Relaxed structures from a DFT study of Ar on Rh's site at the 1/2⟨110⟩ 60° dislocation in Rh (Fm-3m)

They can include metastable forms and reference structures, such as a clean host or a free molecule. Learned potentials proposed many of the starting structures, and made any amorphous part.

The defect in the dipole's cell (ArRh629), relaxed in PBEsol with the first 423 atoms held:
630
Lattice="40.6923 0 -0.6684 1.2043 26.2167 0.6924 0 0 8.0214" pbc="T T T"
Rh 39.639 9.877 -0.299
Rh 22.783 5.244 -0.15
Rh 38.204 7.618 -0.202
Rh 35.098 9.699 -0.171
Rh 36.579 11.949 -0.233
Rh 33.828 0.95 -0.06
Rh 30.61 3.037 -0.112
Rh 35.337 3.162 -0.056
Rh 27.461 5.187 -0.125
Rh 32.133 5.243 -0.098
Rh 36.815 5.379 -0.078
Rh 24.398 7.395 -0.107
Rh 29.011 7.377 -0.102
Rh 19.806 7.525 -0.113
Rh 33.62 7.463 -0.122
Rh 25.966 9.565 -0.075
Rh 30.534 9.587 -0.102
Rh 21.406 9.667 -0.066
Rh 32.038 11.811 -0.119
Rh 38.6 1.124 0.007
Rh 40.088 3.338 0.003
Rh 2.021 7.829 0.24
Rh 0.868 5.543 0.703
Rh 36.815 22.917 0.705
Rh 38.303 25.131 0.701
Rh 2.701 1.299 0.774
Rh 40.088 20.876 0.786
Rh 41.566 23.092 0.764
Rh 7.524 1.367 0.937
Rh 4.237 3.482 0.891
Rh 40.325 14.306 0.942
Rh 38.699 18.637 0.91
Rh 12.33 1.321 1.006
Rh 9.119 3.534 1.036
Rh 40.47 7.722 1.049
Rh 38.845 12.043 1.031
Rh 37.264 16.377 1.008
Rh 13.991 3.427 1.091
Rh 5.761 5.64 1.101
Rh 37.373 9.78 1.11
Rh 35.793 14.118 1.095
Rh 25.124 5.201 1.198
Rh 29.797 5.202 1.227
Rh 20.435 5.313 1.179
Rh 34.471 5.305 1.249
Rh 15.682 5.508 1.171
Rh 10.679 5.668 1.161
Rh 22.096 7.448 1.227
Rh 26.704 7.371 1.234
Rh 31.317 7.41 1.23
Rh 35.918 7.533 1.186
Rh 17.535 7.624 1.223
Rh 13.092 7.872 1.235
Rh 32.817 9.634 1.207
Rh 34.31 11.87 1.167
Rh 36.211 1.033 1.312
Rh 32.972 3.09 1.255
Rh 37.709 3.246 1.306
Rh 39.172 5.462 1.281
Rh 8.712 7.89 1.279
Rh 23.683 9.601 1.267
Rh 28.251 9.561 1.252
Rh 19.139 9.757 1.275
Rh 14.644 9.988 1.295
Rh 10.167 10.113 1.344
Rh 16.198 12.118 1.341
Rh 4.257 7.856 1.431
Rh 5.706 10.07 1.444
Rh 7.198 12.293 1.428
Rh 11.697 12.292 1.371
Rh 13.247 14.443 1.402
Rh 8.709 14.504 1.432
Rh 14.805 16.59 1.442
Rh 2.382 25.305 1.436
Rh 2.685 12.212 1.54
Rh 4.172 14.444 1.496
Rh 1.112 16.556 1.548
Rh 5.676 16.668 1.478
Rh 10.244 16.691 1.451
Rh 2.59 18.792 1.498
Rh 7.199 18.879 1.478
Rh 11.812 18.861 1.483
Rh 4.077 21.012 1.474
Rh 13.427 21.012 1.526
Rh 8.749 21.069 1.501
Rh 5.6 23.218 1.488
Rh 7.151 25.407 1.544
Rh 1.209 9.975 1.613
Rh 10.326 23.24 1.551
Rh 11.919 25.398 1.622
Rh 35.906 25.035 1.999
Rh 0.304 1.219 2.051
Rh 1.797 3.434 2.077
Rh 37.731 20.793 2.1
Rh 39.194 23.009 2.075
Rh 40.692 25.222 2.07
Rh 5.11 1.342 2.204
Rh 40.986 18.722 2.196
Rh 9.931 1.367 2.315
Rh 6.673 3.512 2.323
Rh 3.327 5.594 2.303
Rh 41.111 12.137 2.288
Rh 39.531 16.474 2.272
Rh 36.434 18.532 2.334
Rh 14.732 1.227 2.363
Rh 16.392 3.313 2.441
Rh 11.568 3.517 2.406
Rh 39.639 9.877 2.374
Rh 36.579 11.949 2.441
Rh 38.059 14.212 2.351
Rh 22.783 5.244 2.524
Rh 27.461 5.187 2.549
Rh 18.073 5.403 2.511
Rh 13.223 5.612 2.504
Rh 8.193 5.663 2.482
Rh 38.204 7.618 2.472
Rh 35.098 9.699 2.502
Rh 33.828 0.95 2.613
Rh 30.61 3.037 2.562
Rh 35.337 3.162 2.617
Rh 32.133 5.243 2.576
Rh 36.815 5.379 2.596
Rh 24.398 7.395 2.567
Rh 29.011 7.377 2.572
Rh 19.806 7.525 2.561
Rh 33.62 7.463 2.552
Rh 15.296 7.746 2.563
Rh 10.905 7.923 2.589
Rh 25.966 9.565 2.599
Rh 30.534 9.587 2.572
Rh 21.406 9.667 2.608
Rh 16.886 9.868 2.619
Rh 32.038 11.811 2.554
Rh 38.6 1.124 2.681
Rh 40.088 3.338 2.677
Rh 6.492 7.859 2.666
Rh 7.936 10.096 2.723
Rh 12.404 10.082 2.652
Rh 18.446 12.002 2.666
Rh 13.949 12.223 2.691
Rh 9.446 12.31 2.731
Rh 15.511 14.36 2.73
Rh 4.946 12.263 2.812
Rh 6.442 14.485 2.795
Rh 10.978 14.492 2.751
Rh 3.393 16.621 2.843
Rh 7.96 16.694 2.798
Rh 12.528 16.655 2.783
Rh 4.893 18.845 2.82
Rh 14.114 18.809 2.823
Rh 9.506 18.885 2.816
Rh 1.739 20.95 2.801
Rh 6.413 21.054 2.822
Rh 3.238 23.165 2.794
Rh 4.764 25.371 2.82
Rh 2.021 7.829 2.913
Rh 3.464 10.04 2.855
Rh 1.901 14.385 2.884
Rh 11.086 21.055 2.852
Rh 7.963 23.243 2.859
Rh 12.687 23.206 2.908
Rh 9.538 25.418 2.928
Rh 14.3 25.339 2.979
Rh 2.701 1.299 3.447
Rh 0.868 5.543 3.376
Rh 36.815 22.917 3.379
Rh 41.566 23.092 3.438
Rh 38.303 25.131 3.375
Rh 40.088 20.876 3.459
Rh 7.524 1.367 3.611
Rh 4.237 3.482 3.565
Rh 40.325 14.306 3.616
Rh 38.699 18.637 3.584
Rh 12.33 1.321 3.679
Rh 9.119 3.534 3.71
Rh 40.47 7.722 3.722
Rh 38.845 12.043 3.705
Rh 37.264 16.377 3.682
Rh 13.991 3.427 3.765
Rh 15.682 5.508 3.845
Rh 5.761 5.64 3.775
Rh 10.679 5.668 3.835
Rh 37.373 9.78 3.784
Rh 34.31 11.87 3.84
Rh 35.793 14.118 3.769
Rh 32.972 3.09 3.929
Rh 25.124 5.201 3.871
Rh 29.797 5.202 3.901
Rh 20.435 5.313 3.852
Rh 34.471 5.305 3.923
Rh 22.096 7.448 3.901
Rh 26.704 7.371 3.908
Rh 31.317 7.41 3.904
Rh 35.918 7.533 3.86
Rh 17.535 7.624 3.897
Rh 13.092 7.872 3.909
Rh 23.683 9.601 3.941
Rh 28.251 9.561 3.926
Rh 32.817 9.634 3.881
Rh 19.139 9.757 3.949
Rh 36.211 1.033 3.985
Rh 37.709 3.246 3.98
Rh 39.172 5.462 3.955
Rh 8.712 7.89 3.953
Rh 14.644 9.988 3.969
Rh 10.167 10.113 4.018
Rh 16.198 12.118 4.015
Rh 11.697 12.292 4.044
Rh 4.257 7.856 4.105
Rh 5.706 10.07 4.117
Rh 7.198 12.293 4.102
Rh 13.247 14.443 4.076
Rh 8.709 14.504 4.106
Rh 14.805 16.59 4.116
Rh 10.244 16.691 4.125
Rh 4.077 21.012 4.148
Rh 2.382 25.305 4.11
Rh 2.685 12.212 4.213
Rh 4.172 14.444 4.17
Rh 1.112 16.556 4.222
Rh 5.676 16.668 4.152
Rh 2.59 18.792 4.172
Rh 7.199 18.879 4.152
Rh 11.812 18.861 4.156
Rh 13.427 21.012 4.2
Rh 8.749 21.069 4.175
Rh 5.6 23.218 4.161
Rh 10.326 23.24 4.225
Rh 7.151 25.407 4.217
Rh 1.209 9.975 4.286
Rh 11.919 25.398 4.295
Rh 0.304 1.219 4.725
Rh 39.194 23.009 4.749
Rh 35.906 25.035 4.672
Rh 40.692 25.222 4.744
Rh 1.797 3.434 4.751
Rh 37.731 20.793 4.774
Rh 5.11 1.342 4.877
Rh 39.531 16.474 4.946
Rh 40.986 18.722 4.87
Rh 14.732 1.227 5.036
Rh 9.931 1.367 4.989
Rh 6.672 3.512 4.996
Rh 3.327 5.594 4.977
Rh 39.639 9.877 5.048
Rh 41.111 12.137 4.962
Rh 38.059 14.212 5.025
Rh 36.434 18.532 5.008
Rh 16.392 3.313 5.115
Rh 11.568 3.517 5.079
Rh 38.204 7.618 5.146
Rh 36.579 11.949 5.114
Rh 30.61 3.037 5.236
Rh 22.783 5.244 5.198
Rh 27.461 5.187 5.223
Rh 32.133 5.243 5.25
Rh 18.073 5.403 5.184
Rh 13.223 5.612 5.177
Rh 8.193 5.663 5.156
Rh 24.398 7.395 5.241
Rh 29.011 7.377 5.246
Rh 19.806 7.525 5.234
Rh 33.62 7.463 5.226
Rh 15.296 7.746 5.237
Rh 30.534 9.587 5.246
Rh 35.098 9.699 5.176
Rh 32.038 11.811 5.228
Rh 33.828 0.95 5.287
Rh 35.337 3.162 5.291
Rh 40.088 3.338 5.35
Rh 36.815 5.379 5.27
Rh 6.492 7.859 5.34
Rh 10.905 7.923 5.263
Rh 25.966 9.565 5.272
Rh 21.406 9.667 5.282
Rh 16.886 9.868 5.293
Rh 12.404 10.082 5.325
Rh 18.446 12.002 5.34
Rh 38.6 1.124 5.354
Rh 7.936 10.096 5.397
Rh 13.949 12.223 5.365
Rh 9.446 12.31 5.404
Rh 15.511 14.36 5.403
Rh 10.978 14.492 5.425
Rh 3.464 10.04 5.529
Rh 4.946 12.263 5.486
Rh 6.442 14.485 5.469
Rh 3.393 16.621 5.517
Rh 7.96 16.694 5.472
Rh 12.528 16.655 5.456
Rh 4.893 18.845 5.494
Rh 14.114 18.809 5.497
Rh 9.506 18.885 5.49
Rh 1.739 20.95 5.475
Rh 6.413 21.054 5.496
Rh 11.086 21.055 5.526
Rh 3.238 23.165 5.468
Rh 7.963 23.243 5.533
Rh 4.764 25.371 5.494
Rh 2.021 7.829 5.587
Rh 1.901 14.385 5.557
Rh 12.687 23.206 5.582
Rh 9.538 25.418 5.602
Rh 14.3 25.339 5.653
Rh 0.868 5.543 6.05
Rh 38.303 25.131 6.049
Rh 2.701 1.299 6.121
Rh 40.088 20.876 6.133
Rh 36.815 22.917 6.052
Rh 41.566 23.092 6.112
Rh 4.237 3.482 6.239
Rh 7.524 1.367 6.284
Rh 40.325 14.306 6.29
Rh 38.699 18.637 6.258
Rh 12.33 1.321 6.353
Rh 13.991 3.427 6.438
Rh 9.119 3.534 6.383
Rh 5.761 5.64 6.449
Rh 40.47 7.722 6.396
Rh 38.845 12.043 6.378
Rh 35.793 14.118 6.442
Rh 37.264 16.377 6.356
Rh 25.124 5.201 6.545
Rh 20.435 5.313 6.526
Rh 15.682 5.508 6.518
Rh 10.679 5.668 6.509
Rh 35.918 7.533 6.533
Rh 37.373 9.78 6.457
Rh 34.31 11.87 6.514
Rh 32.972 3.09 6.603
Rh 29.797 5.202 6.575
Rh 34.471 5.305 6.596
Rh 39.172 5.462 6.629
Rh 22.096 7.448 6.574
Rh 26.704 7.371 6.581
Rh 31.317 7.41 6.577
Rh 17.535 7.624 6.571
Rh 8.712 7.89 6.627
Rh 13.092 7.872 6.583
Rh 23.683 9.601 6.614
Rh 28.251 9.561 6.599
Rh 32.817 9.634 6.554
Rh 19.139 9.757 6.622
Rh 14.644 9.988 6.643
Rh 36.211 1.033 6.659
Rh 37.709 3.246 6.654
Rh 10.167 10.113 6.691
Rh 16.198 12.118 6.689
Rh 11.697 12.292 6.718
Rh 4.257 7.856 6.778
Rh 5.706 10.071 6.791
Rh 7.198 12.293 6.775
Rh 4.172 14.444 6.843
Rh 13.247 14.443 6.75
Rh 8.709 14.504 6.78
Rh 14.805 16.59 6.79
Rh 5.676 16.668 6.826
Rh 10.244 16.691 6.799
Rh 2.59 18.792 6.846
Rh 7.199 18.879 6.826
Rh 11.812 18.861 6.83
Rh 4.077 21.012 6.821
Rh 8.749 21.069 6.848
Rh 5.6 23.218 6.835
Rh 2.382 25.305 6.784
Rh 2.685 12.212 6.887
Rh 1.112 16.556 6.895
Rh 13.427 21.012 6.874
Rh 10.326 23.24 6.898
Rh 7.151 25.407 6.891
Rh 1.209 9.975 6.96
Rh 11.919 25.398 6.969
Rh 35.906 25.035 7.346
Rh 0.304 1.219 7.398
Rh 1.797 3.434 7.424
Rh 37.731 20.793 7.447
Rh 39.194 23.009 7.422
Rh 40.692 25.222 7.417
Rh 40.986 18.722 7.544
Rh 5.11 1.342 7.551
Rh 41.111 12.137 7.635
Rh 39.531 16.474 7.62
Rh 14.732 1.227 7.71
Rh 9.931 1.367 7.662
Rh 6.672 3.512 7.67
Rh 3.327 5.594 7.651
Rh 38.059 14.212 7.698
Rh 36.434 18.532 7.681
Rh 16.392 3.313 7.788
Rh 11.568 3.517 7.753
Rh 8.193 5.663 7.829
Rh 18.073 5.403 7.858
Rh 13.223 5.612 7.851
Rh 15.296 7.746 7.911
Rh 10.905 7.924 7.936
Rh 6.492 7.859 8.014
Rh 16.886 9.868 7.967
Rh 12.404 10.082 7.999
Rh 18.446 12.002 8.014
Rh 13.949 12.223 8.038
Rh 7.936 10.096 8.07
Rh 9.446 12.31 8.078
Rh 15.511 14.36 8.078
Rh 6.442 14.485 8.143
Rh 10.978 14.492 8.1
Rh 7.96 16.694 8.146
Rh 12.528 16.655 8.131
Rh 1.739 20.95 8.149
Rh 3.238 23.165 8.142
Rh 3.464 10.04 8.202
Rh 4.946 12.263 8.16
Rh 1.901 14.385 8.232
Rh 3.393 16.621 8.191
Rh 4.893 18.845 8.168
Rh 14.114 18.809 8.171
Rh 9.506 18.885 8.164
Rh 6.413 21.054 8.171
Rh 11.086 21.055 8.2
Rh 7.963 23.243 8.207
Rh 4.764 25.371 8.168
Rh 12.687 23.206 8.256
Rh 14.3 25.339 8.327
Rh 9.538 25.418 8.276
Rh 19.518 1.015 -0.279
Rh 29.056 0.846 -0.161
Rh 24.288 0.854 -0.236
Rh 25.885 3.013 -0.17
Rh 21.158 3.116 -0.207
Rh 33.528 14.039 -0.167
Rh 27.504 11.743 -0.059
Rh 29.016 13.956 -0.056
Rh 22.962 11.81 -0.028
Rh 24.514 13.953 0.002
Rh 26.053 16.122 0.024
Rh 23.139 18.38 0.13
Rh 27.528 18.351 0.078
Ar 25.429 20.675 0.226
Rh 30.507 20.61 0.298
Rh 22.212 22.834 0.289
Rh 27.234 22.763 0.372
Rh 23.868 24.945 0.385
Rh 32.004 22.78 0.507
Rh 28.722 24.9 0.458
Rh 33.52 24.963 0.607
Rh 35.349 20.712 0.677
Rh 17.126 1.123 1.042
Rh 26.671 0.833 1.132
Rh 21.905 0.923 1.08
Rh 23.524 3.048 1.147
Rh 18.78 3.209 1.117
Rh 34.193 18.425 1.128
Rh 31.45 0.891 1.232
Rh 28.247 3.011 1.194
Rh 31.268 13.988 1.234
Rh 32.751 16.208 1.187
Rh 25.233 11.758 1.297
Rh 29.769 11.768 1.253
Rh 20.699 11.895 1.319
Rh 26.769 13.928 1.313
Rh 28.279 16.149 1.323
Rh 22.26 14.031 1.356
Rh 17.764 14.254 1.383
Rh 23.805 16.157 1.393
Rh 19.327 16.393 1.428
Rh 25.329 18.267 1.437
Rh 29.735 18.38 1.368
Rh 20.925 18.524 1.482
Rh 16.403 18.73 1.489
Rh 18.1 20.855 1.541
Rh 22.746 20.626 1.572
Rh 28.163 20.586 1.597
Rh 19.793 22.957 1.61
Rh 15.046 23.143 1.587
Rh 24.558 22.804 1.727
Rh 26.28 24.878 1.749
Rh 21.461 25.04 1.694
Rh 16.681 25.251 1.66
Rh 32.916 20.662 1.779
Rh 29.587 22.757 1.762
Rh 31.122 24.924 1.863
Rh 34.424 22.827 1.978
Rh 24.292 0.853 2.439
Rh 19.518 1.017 2.395
Rh 35.005 16.279 2.434
Rh 29.06 0.848 2.516
Rh 25.885 3.012 2.503
Rh 21.155 3.118 2.467
Rh 33.529 14.039 2.507
Rh 27.504 11.744 2.616
Rh 22.962 11.812 2.646
Rh 29.015 13.957 2.618
Rh 30.509 16.176 2.599
Rh 31.964 18.385 2.599
Rh 24.513 13.953 2.674
Rh 20.013 14.142 2.707
Rh 26.051 16.116 2.695
Rh 21.57 16.274 2.75
Rh 17.073 16.499 2.774
Rh 23.145 18.392 2.798
Rh 27.503 18.388 2.75
Rh 18.676 18.633 2.824
Rh 20.445 20.756 2.896
Rh 15.757 20.943 2.873
Rh 17.411 23.056 2.937
Rh 25.524 20.577 2.953
Rh 30.508 20.616 2.976
Rh 27.09 22.694 3.016
Rh 22.175 22.839 2.974
Rh 19.068 25.149 3.011
Rh 23.863 24.945 3.068
Rh 28.691 24.881 3.134
Rh 31.998 22.784 3.18
Rh 33.516 24.962 3.282
Rh 35.351 20.711 3.352
Rh 17.125 1.123 3.716
Rh 26.674 0.83 3.805
Rh 21.913 0.909 3.754
Rh 23.522 3.047 3.82
Rh 18.78 3.208 3.79
Rh 34.193 18.427 3.801
Rh 31.448 0.888 3.907
Rh 28.246 3.011 3.868
Rh 29.77 11.767 3.926
Rh 31.268 13.986 3.907
Rh 32.752 16.208 3.86
Rh 25.234 11.759 3.97
Rh 20.699 11.896 3.993
Rh 26.766 13.946 3.986
Rh 22.26 14.035 4.03
Rh 28.28 16.161 3.99
Rh 29.729 18.388 4.041
Rh 17.766 14.256 4.057
Rh 23.808 16.162 4.066
Rh 19.329 16.392 4.102
Rh 25.323 18.281 4.11
Rh 20.929 18.519 4.154
Rh 16.405 18.732 4.162
Rh 22.951 20.65 4.22
Rh 28.063 20.593 4.248
Rh 18.109 20.856 4.214
Rh 24.633 22.724 4.345
Rh 19.789 22.959 4.286
Rh 15.048 23.143 4.261
Rh 16.681 25.252 4.333
Rh 32.9 20.663 4.448
Rh 29.566 22.74 4.429
Rh 26.287 24.875 4.428
Rh 21.454 25.045 4.368
Rh 31.107 24.916 4.535
Rh 34.427 22.825 4.65
Rh 24.293 0.852 5.112
Rh 19.519 1.017 5.071
Rh 21.155 3.119 5.14
Rh 35.005 16.279 5.107
Rh 29.058 0.846 5.187
Rh 25.885 3.012 5.178
Rh 33.528 14.039 5.181
Rh 27.503 11.745 5.287
Rh 22.962 11.811 5.319
Rh 24.512 13.952 5.35
Rh 29.015 13.958 5.289
Rh 30.509 16.175 5.269
Rh 31.965 18.382 5.27
Rh 20.013 14.142 5.381
Rh 26.054 16.108 5.368
Rh 21.569 16.272 5.425
Rh 17.073 16.499 5.447
Rh 27.503 18.384 5.444
Rh 23.137 18.392 5.485
Rh 18.678 18.633 5.497
Rh 25.553 20.528 5.506
Rh 20.451 20.755 5.54
Rh 15.757 20.943 5.545
Rh 30.513 20.61 5.644
Rh 22.188 22.841 5.63
Rh 17.411 23.055 5.611
Rh 27.085 22.682 5.723
Rh 23.866 24.94 5.73
Rh 19.068 25.149 5.685
Rh 28.688 24.877 5.803
Rh 32.004 22.782 5.855
Rh 35.355 20.711 6.025
Rh 33.519 24.962 5.954
Rh 21.905 0.924 6.426
Rh 17.126 1.122 6.39
Rh 26.67 0.831 6.478
Rh 23.524 3.048 6.493
Rh 28.246 3.011 6.542
Rh 18.779 3.21 6.464
Rh 32.751 16.208 6.534
Rh 34.193 18.426 6.475
Rh 31.45 0.89 6.581
Rh 25.233 11.757 6.643
Rh 29.769 11.769 6.599
Rh 31.268 13.988 6.58
Rh 20.698 11.894 6.666
Rh 26.768 13.928 6.662
Rh 22.258 14.029 6.704
Rh 17.764 14.253 6.73
Rh 28.28 16.15 6.661
Rh 23.803 16.152 6.738
Rh 29.74 18.372 6.706
Rh 19.326 16.393 6.775
Rh 25.322 18.237 6.764
Rh 20.924 18.523 6.831
Rh 16.403 18.73 6.835
Rh 22.748 20.616 6.873
Rh 28.154 20.57 6.904
Rh 18.101 20.855 6.886
Rh 15.046 23.143 6.935
Rh 24.569 22.79 6.976
Rh 19.792 22.957 6.958
Rh 21.46 25.039 7.041
Rh 16.681 25.251 7.007
Rh 32.917 20.661 7.124
Rh 29.592 22.749 7.097
Rh 26.278 24.87 7.104
Rh 31.124 24.922 7.207
Rh 34.425 22.826 7.324
Rh 35.004 16.278 7.781
Rh 30.509 16.173 7.946
Rh 31.965 18.386 7.947
Rh 20.012 14.141 8.055
Rh 21.563 16.263 8.098
Rh 17.073 16.499 8.122
Rh 18.674 18.634 8.171
Rh 20.442 20.76 8.229
Rh 15.764 20.944 8.219
Rh 17.416 23.057 8.284
Rh 19.068 25.149 8.359
